Relaxed point defects in AgZnInSe3 (Cm)

Each is one defect in a periodic cell, named by the atoms that it adds and removes. Nearby atoms may have rearranged, and its site needn't be the most stable one. Unless it was free, the lattice is the bulk crystal's, which may come from another functional.

One interstitial Ag atom (Ag9In8Se24Zn8, charge +1), relaxed in r2SCAN+rVV10:
49
Lattice="2.5666 8.2635 -5.4067 2.5666 -8.2635 -5.4067 -11.2947 0 -5.3571" pbc="T T T"
Zn -2.279 -0.013 -14.313
In -5.513 -2.098 -12.624
In -5.389 1.974 -12.586
Se 0.847 2.067 -11.152
Se -6.132 -4.132 -11.085
Se 0.831 -2.049 -11.094
Se -6.053 -0.036 -11.075
Se -5.969 4.13 -11.068
Ag -8.636 0.219 -10.914
Ag -1.782 -2.04 -10.799
Ag -1.754 2.088 -10.809
Se -2.508 -4.132 -9.407
Se 4.411 -2.129 -9.416
Se -2.505 0.031 -9.386
Se 4.447 1.85 -9.415
Se -2.541 4.131 -9.378
Zn -4.865 -4.131 -8.965
Zn 2.018 1.999 -8.993
Zn 2.054 -2.099 -8.94
Zn -4.845 0.013 -8.905
Zn -4.856 4.132 -8.787
Ag -9.883 -4.132 -8.071
Se 1.261 4.129 -7.853
Se 1.387 -0.026 -7.78
Se -5.456 -6.196 -7.748
Se 1.418 -4.132 -7.714
Se -5.457 -2.068 -7.747
Se -5.54 2.052 -7.714
Se -5.539 6.211 -7.714
In -1.135 -4.134 -7.266
In -7.958 -1.977 -7.18
In -1.149 0.009 -7.238
In -8.08 2.094 -7.214
In -1.272 4.129 -7.178
Se -1.719 -2.07 -5.746
Se -8.623 0.032 -5.668
Se -1.736 2.046 -5.686
Ag 2.627 4.129 -5.562
Ag -11.207 -0.223 -5.508
Ag -4.32 -2.089 -5.403
Ag -4.351 2.041 -5.394
Ag 2.534 -4.131 -5.341
Se 1.876 -1.851 -4.009
Se -5.072 -0.032 -3.981
Se 1.845 2.125 -4.008
Zn -0.553 -2 -3.585
Zn -0.511 2.099 -3.533
Se -1.182 0.025 -2.375
In -3.718 -0.011 -1.832

One interstitial Ag atom (Ag9In8Se24Zn8, charge -1), relaxed in r2SCAN+rVV10:
49
Lattice="2.5666 8.2635 -5.4067 2.5666 -8.2635 -5.4067 -11.2947 0 -5.3571" pbc="T T T"
Se -6.743 -1.909 -14.665
In -6.518 1.411 -13.517
Se -2.872 -1.979 -13.003
In -5.404 -2.007 -12.435
Ag -4.854 1.879 -11.316
Se 0.45 2.044 -11.228
Se 0.903 -2.003 -11.131
Se -5.92 -4.157 -11.048
Ag -2.122 2.101 -11.019
Se -6.106 4.147 -10.935
Ag -8.686 -8.144 -10.827
Ag -8.465 -3.892 -10.782
Ag -1.698 -1.965 -10.66
Ag -8.716 0.03 -10.747
Ag -8.704 4.224 -10.689
Se -6.114 -0.287 -10.644
Se -2.378 -4.086 -9.29
Se -2.509 0.082 -9.256
Se -9.39 2.107 -9.294
Se -2.543 4.052 -9.258
Se -9.384 -2.033 -9.221
Zn 1.809 2.125 -9.14
Zn 2.155 -1.939 -9.017
Zn -4.823 -8.224 -8.886
Zn -4.732 -4.18 -8.814
Zn -4.925 4.222 -8.814
Zn -4.82 -0.173 -8.605
Se -5.766 -6.2 -7.984
Se 1.548 -3.987 -7.852
Se 1.471 0.087 -7.759
Se -5.472 2.054 -7.65
Se 1.427 4.109 -7.703
Se -5.412 -2.232 -7.461
In -1.062 -0.006 -7.168
In -1.111 4.127 -7.161
In -0.952 -4.234 -7.149
In -7.983 -2.185 -7.076
In -8.002 2.016 -7.143
Se -1.581 -2.124 -5.692
Se -8.623 -0.053 -5.666
Se -1.675 2.057 -5.648
Ag -4.31 2.102 -5.322
Ag -4.136 -2.197 -5.178
Se 1.226 -5.917 -5.073
Se -5.04 -0.039 -4
Zn -0.46 -2.111 -3.5
Zn -0.449 2.112 -3.498
Se -1.16 -0.016 -2.427
In -3.692 0.063 -1.843

One interstitial Ag atom (Ag9In8Se24Zn8, atomic moments summing to 0.7 μB), relaxed in r2SCAN+rVV10:
49
Lattice="2.5666 8.2635 -5.4067 2.5666 -8.2635 -5.4067 -11.2947 0 -5.3571" pbc="T T T"
In -5.356 0.992 -13.589
In -5.484 -2.054 -12.538
Se -6.065 -4.135 -11.066
Se 0.851 -2.037 -11.108
Ag -4.519 2.122 -11.117
Se 0.811 2.074 -11.126
Se -6.158 -0.041 -10.958
Se -6.167 4.12 -11.02
Ag -8.646 -3.847 -10.873
Ag -1.754 2.042 -10.775
Ag -1.738 -2.004 -10.718
Se -2.489 -4.108 -9.371
Se 4.415 -2.045 -9.363
Se -2.579 0.018 -9.29
Se -2.602 4.093 -9.311
Zn -4.842 -4.051 -8.917
Zn 2.051 -2.043 -8.949
Zn 2.004 2.048 -8.933
Zn -5.005 4.235 -8.882
Zn -4.96 -0.019 -8.791
Se -5.402 -6.172 -7.812
Se 1.39 -4.1 -7.777
Se 1.402 0.004 -7.731
Se -5.54 2.106 -7.668
Se 1.366 4.118 -7.74
Se -5.538 -2.092 -7.635
Se -5.492 6.261 -7.625
In -1.137 -4.113 -7.213
In -1.137 0.022 -7.182
In -8.073 2.038 -7.155
In -1.166 4.139 -7.201
In -8.085 -2.169 -7.114
Se -1.697 -2.063 -5.685
Se -8.664 -0.028 -5.657
Se -1.719 2.079 -5.668
Ag 2.517 -8.186 -5.425
Ag -4.295 -2.187 -5.351
Ag 2.534 0.071 -5.382
Ag -4.335 2.065 -5.361
Ag 2.527 4.145 -5.417
Se 1.702 -5.925 -4.201
Se -5.012 -0.057 -3.998
Se 1.842 -1.986 -3.909
Se 1.827 2.118 -3.928
Zn -0.516 -2.097 -3.511
Zn -7.353 -0.028 -3.523
Zn -0.523 2.074 -3.494
Se -1.173 -0.012 -2.362
In -3.703 0.014 -1.818
